Relaxed structures: P-3m1 MgAl2C2(0001) on P63/mmc MoSe2(0001)

7 cells of MgAl2C2(0001) on 7 of MoSe2(0001), with [4-510] along [5-4-10]; the film is strained by −1.7% and −1.7% in the plane and +0.8% along its normal. The learned potential PET-MAD placed the film on the substrate, for up to three pairs of terminations. DFT then relaxed up to 6 Å on each side of the interface, with the rest of the substrate held and the rest of the film rigid, and the same atoms of each slab alone.

The interface (56 Al, 56 C, 28 Mg, 28 Mo and 56 Se atoms), relaxed in r2SCAN+rVV10:
224
Lattice="-1.655 8.5995 0 -6.6199 -5.733 0 0 0 60.48" pbc="T T F"
Se -6.615 -1.911 6.61
Se -3.305 -1.911 6.61
Se -4.96 0.955 6.61
Se -1.65 0.955 6.61
Se -6.615 3.822 6.61
Se -3.305 3.822 6.61
Se -1.65 6.688 6.61
Mo -6.617 -3.823 8.265
Mo -4.962 -0.956 8.265
Mo -1.652 -0.956 8.265
Mo -6.617 1.91 8.265
Mo -3.307 1.91 8.265
Mo -4.962 4.777 8.265
Mo -1.652 4.777 8.265
Se -6.617 -1.912 9.914
Se -3.307 -1.912 9.914
Se -4.962 0.954 9.914
Se -1.653 0.954 9.914
Se -6.617 3.821 9.914
Se -3.308 3.821 9.914
Se -1.653 6.687 9.914
Se -6.62 -3.822 13.198
Se -4.965 -0.955 13.198
Se -1.655 -0.956 13.198
Se -6.62 1.911 13.198
Se -3.31 1.911 13.198
Se -4.965 4.777 13.198
Se -1.655 4.777 13.198
Mo -6.62 -1.911 14.858
Mo -3.31 -1.911 14.858
Mo -4.965 0.956 14.858
Mo -1.655 0.955 14.858
Mo -6.62 3.822 14.858
Mo -3.31 3.822 14.858
Mo -1.655 6.689 14.858
Se -6.62 -3.822 16.517
Se -4.965 -0.955 16.517
Se -1.655 -0.956 16.517
Se -6.62 1.911 16.517
Se -3.31 1.911 16.517
Se -4.965 4.777 16.517
Se -1.655 4.777 16.517
Se -6.62 -1.911 19.761
Se -3.31 -1.911 19.761
Se -4.965 0.956 19.761
Se -1.655 0.955 19.761
Se -6.62 3.822 19.761
Se -3.31 3.822 19.761
Se -1.655 6.689 19.761
Mo -6.62 -3.822 21.421
Mo -4.965 -0.955 21.421
Mo -1.655 -0.956 21.421
Mo -6.62 1.911 21.421
Mo -3.31 1.911 21.421
Mo -4.965 4.777 21.421
Mo -1.655 4.777 21.421
Se -6.62 -1.911 23.08
Se -3.31 -1.911 23.08
Se -4.965 0.956 23.08
Se -1.655 0.955 23.08
Se -6.62 3.822 23.08
Se -3.31 3.822 23.08
Se -1.655 6.689 23.08
Se -6.618 -3.821 26.226
Se -1.65 -0.952 26.226
Se -4.964 -0.941 26.225
Se -6.622 1.909 26.229
Se -3.306 1.917 26.227
Se -4.961 4.78 26.216
Se -1.64 4.782 26.227
Mo -6.606 -1.911 27.883
Mo -3.312 -1.909 27.868
Mo -4.966 0.967 27.887
Mo -1.655 0.956 27.881
Mo -6.613 3.82 27.873
Mo -3.3 3.835 27.872
Mo -1.655 6.686 27.889
Se -6.602 -3.83 29.531
Se -1.673 -0.971 29.538
Se -4.945 -0.941 29.546
Se -6.632 1.921 29.55
Se -3.31 1.941 29.531
Se -4.962 4.787 29.535
Se -1.634 4.767 29.546
Al -4.541 -0.185 32.446
Al -7.121 1.881 32.425
Al -1.001 4.346 32.441
Al -5.007 -3.446 32.481
Al -1.456 1.061 32.5
Al -4.059 3.102 32.477
Al -3.587 6.393 32.468
C -6.904 -3.156 32.939
C -3.821 -1.947 32.936
C -6.429 0.104 32.92
C -3.356 1.317 32.94
C -5.952 3.38 32.932
C -2.889 4.61 32.932
C -2.389 7.887 32.935
Mg -6.176 -4.967 34.489
Mg -5.732 -1.662 34.479
Mg -2.658 -0.443 34.49
Mg -5.251 1.593 34.476
Mg -2.163 2.849 34.494
Mg -4.765 4.883 34.483
Mg -1.683 6.121 34.473
C -5.006 -3.448 36.055
C -4.536 -0.169 36.056
C -1.461 1.059 36.057
C -7.134 1.878 36.056
C -4.058 3.109 36.055
C -0.987 4.336 36.056
C -3.59 6.385 36.055
Al -6.897 -3.174 36.521
Al -3.828 -1.945 36.521
Al -6.426 0.104 36.525
Al -3.353 1.334 36.521
Al -5.949 3.379 36.522
Al -2.878 4.613 36.522
Al -2.408 7.884 36.522
Al -5.007 -3.445 38.275
Al -4.534 -0.169 38.275
Al -1.46 1.06 38.275
Al -7.135 1.879 38.275
Al -4.061 3.107 38.275
Al -0.988 4.336 38.275
Al -3.588 6.383 38.275
C -6.899 -3.172 38.75
C -3.825 -1.944 38.75
C -6.426 0.104 38.75
C -3.352 1.332 38.75
C -5.953 3.38 38.75
C -2.879 4.608 38.75
C -2.406 7.884 38.75
Mg -6.189 -4.946 40.306
Mg -5.716 -1.67 40.306
Mg -2.643 -0.441 40.306
Mg -5.243 1.606 40.306
Mg -2.17 2.835 40.306
Mg -4.771 4.882 40.306
Mg -1.697 6.111 40.306
C -5.007 -3.444 41.864
C -4.535 -0.168 41.864
C -1.461 1.06 41.864
C -7.135 1.879 41.864
C -4.062 3.108 41.864
C -0.988 4.336 41.864
C -3.589 6.384 41.864
Al -6.899 -3.171 42.337
Al -3.825 -1.943 42.337
Al -6.426 0.105 42.337
Al -3.353 1.333 42.337
Al -5.953 3.381 42.337
Al -2.88 4.609 42.337
Al -2.407 7.885 42.337
Al -5.007 -3.445 44.082
Al -4.534 -0.169 44.082
Al -1.46 1.06 44.082
Al -7.135 1.879 44.082
Al -4.061 3.107 44.082
Al -0.988 4.336 44.082
Al -3.588 6.383 44.082
C -6.899 -3.172 44.557
C -3.825 -1.944 44.557
C -6.426 0.104 44.557
C -3.352 1.332 44.557
C -5.953 3.38 44.557
C -2.879 4.608 44.557
C -2.406 7.884 44.557
Mg -6.189 -4.946 46.113
Mg -5.716 -1.67 46.113
Mg -2.643 -0.441 46.113
Mg -5.243 1.606 46.113
Mg -2.17 2.835 46.113
Mg -4.771 4.882 46.113
Mg -1.697 6.111 46.113
C -5.007 -3.444 47.671
C -4.535 -0.168 47.671
C -1.461 1.06 47.671
C -7.135 1.879 47.671
C -4.062 3.108 47.671
C -0.988 4.336 47.671
C -3.589 6.384 47.671
Al -6.899 -3.171 48.144
Al -3.825 -1.943 48.144
Al -6.426 0.105 48.144
Al -3.353 1.333 48.144
Al -5.953 3.381 48.144
Al -2.88 4.609 48.144
Al -2.407 7.885 48.144
Al -5.008 -3.445 49.894
Al -4.535 -0.169 49.894
Al -1.462 1.059 49.894
Al -7.136 1.878 49.894
Al -4.062 3.107 49.894
Al -0.989 4.335 49.894
Al -3.59 6.383 49.894
C -6.9 -3.172 50.362
C -3.826 -1.944 50.362
C -6.427 0.104 50.362
C -3.353 1.333 50.362
C -5.954 3.38 50.362
C -2.881 4.609 50.362
C -2.408 7.885 50.362
Mg -6.192 -4.946 51.924
Mg -5.719 -1.67 51.924
Mg -2.645 -0.441 51.924
Mg -5.246 1.607 51.924
Mg -2.173 2.835 51.924
Mg -4.773 4.883 51.924
Mg -1.7 6.111 51.924
C -5.008 -3.447 53.501
C -4.535 -0.171 53.501
C -1.462 1.058 53.501
C -7.136 1.877 53.501
C -4.063 3.105 53.501
C -0.989 4.334 53.501
C -3.59 6.381 53.501
Al -6.901 -3.174 53.953
Al -3.827 -1.946 53.953
Al -6.428 0.102 53.953
Al -3.355 1.33 53.953
Al -5.955 3.378 53.953
Al -2.882 4.606 53.953
Al -2.409 7.882 53.953

The strained slab of P-3m1 MgAl2C2(0001) alone (56 Al, 56 C and 28 Mg atoms), relaxed in r2SCAN+rVV10:
140
Lattice="-1.655 8.5995 0 -6.6199 -5.733 0 0 0 34.56" pbc="T T F"
Al -5.006 -3.444 6.542
Al -4.533 -0.168 6.542
Al -1.46 1.061 6.542
Al -7.135 1.88 6.542
Al -4.061 3.108 6.542
Al -0.987 4.337 6.542
Al -3.588 6.384 6.542
C -6.898 -3.171 6.987
C -3.824 -1.942 6.987
C -6.424 0.105 6.987
C -3.352 1.334 6.988
C -5.952 3.381 6.987
C -2.878 4.609 6.987
C -2.406 7.886 6.987
Mg -6.188 -4.945 8.558
Mg -5.715 -1.669 8.558
Mg -2.641 -0.44 8.558
Mg -5.242 1.607 8.559
Mg -2.168 2.836 8.558
Mg -4.769 4.883 8.558
Mg -1.696 6.112 8.558
C -5.005 -3.444 10.123
C -4.532 -0.168 10.123
C -1.458 1.061 10.123
C -7.133 1.88 10.123
C -4.059 3.108 10.123
C -0.986 4.337 10.123
C -3.586 6.384 10.123
Al -6.896 -3.171 10.595
Al -3.823 -1.942 10.595
Al -6.423 0.105 10.595
Al -3.35 1.334 10.595
Al -5.95 3.381 10.595
Al -2.877 4.61 10.595
Al -2.404 7.886 10.595
Al -5.004 -3.443 12.346
Al -4.531 -0.167 12.346
Al -1.458 1.061 12.346
Al -7.132 1.88 12.346
Al -4.059 3.109 12.346
Al -0.985 4.337 12.346
Al -3.586 6.385 12.346
C -6.896 -3.171 12.82
C -3.823 -1.942 12.82
C -6.423 0.105 12.82
C -3.35 1.334 12.82
C -5.95 3.381 12.82
C -2.877 4.61 12.82
C -2.404 7.886 12.82
Mg -6.187 -4.945 14.377
Mg -5.714 -1.669 14.377
Mg -2.64 -0.44 14.377
Mg -5.241 1.607 14.377
Mg -2.167 2.836 14.377
Mg -4.768 4.883 14.377
Mg -1.694 6.112 14.377
C -5.005 -3.443 15.934
C -4.532 -0.167 15.934
C -1.459 1.061 15.934
C -7.133 1.88 15.934
C -4.059 3.109 15.934
C -0.986 4.337 15.934
C -3.586 6.385 15.934
Al -6.896 -3.17 16.408
Al -3.823 -1.942 16.408
Al -6.424 0.106 16.408
Al -3.35 1.334 16.408
Al -5.951 3.382 16.408
Al -2.877 4.61 16.408
Al -2.404 7.886 16.408
Al -5.004 -3.443 18.153
Al -4.531 -0.167 18.153
Al -1.458 1.061 18.153
Al -7.132 1.88 18.153
Al -4.059 3.109 18.153
Al -0.985 4.337 18.153
Al -3.586 6.385 18.153
C -6.896 -3.171 18.627
C -3.823 -1.942 18.627
C -6.423 0.105 18.627
C -3.35 1.334 18.627
C -5.95 3.381 18.627
C -2.877 4.61 18.627
C -2.404 7.886 18.627
Mg -6.187 -4.945 20.184
Mg -5.714 -1.669 20.184
Mg -2.64 -0.44 20.184
Mg -5.241 1.607 20.184
Mg -2.167 2.836 20.184
Mg -4.768 4.883 20.184
Mg -1.694 6.112 20.184
C -5.005 -3.443 21.741
C -4.532 -0.167 21.741
C -1.459 1.061 21.741
C -7.133 1.88 21.741
C -4.059 3.109 21.741
C -0.986 4.337 21.741
C -3.586 6.385 21.741
Al -6.896 -3.17 22.215
Al -3.823 -1.942 22.215
Al -6.424 0.106 22.215
Al -3.35 1.334 22.215
Al -5.951 3.382 22.215
Al -2.877 4.61 22.215
Al -2.404 7.886 22.215
Al -5.006 -3.444 23.964
Al -4.533 -0.168 23.964
Al -1.459 1.06 23.964
Al -7.133 1.879 23.964
Al -4.06 3.108 23.964
Al -0.986 4.336 23.964
Al -3.587 6.384 23.964
C -6.897 -3.171 24.433
C -3.824 -1.942 24.433
C -6.424 0.105 24.433
C -3.351 1.334 24.433
C -5.951 3.381 24.433
C -2.878 4.61 24.433
C -2.405 7.886 24.433
Mg -6.189 -4.944 25.994
Mg -5.716 -1.668 25.994
Mg -2.643 -0.44 25.994
Mg -5.244 1.608 25.994
Mg -2.17 2.836 25.994
Mg -4.771 4.884 25.994
Mg -1.697 6.112 25.994
C -5.006 -3.446 27.572
C -4.533 -0.17 27.572
C -1.459 1.059 27.572
C -7.134 1.878 27.572
C -4.06 3.106 27.572
C -0.986 4.335 27.572
C -3.587 6.382 27.572
Al -6.898 -3.173 28.024
Al -3.825 -1.945 28.024
Al -6.426 0.103 28.024
Al -3.352 1.331 28.024
Al -5.953 3.379 28.024
Al -2.879 4.608 28.024
Al -2.406 7.884 28.024
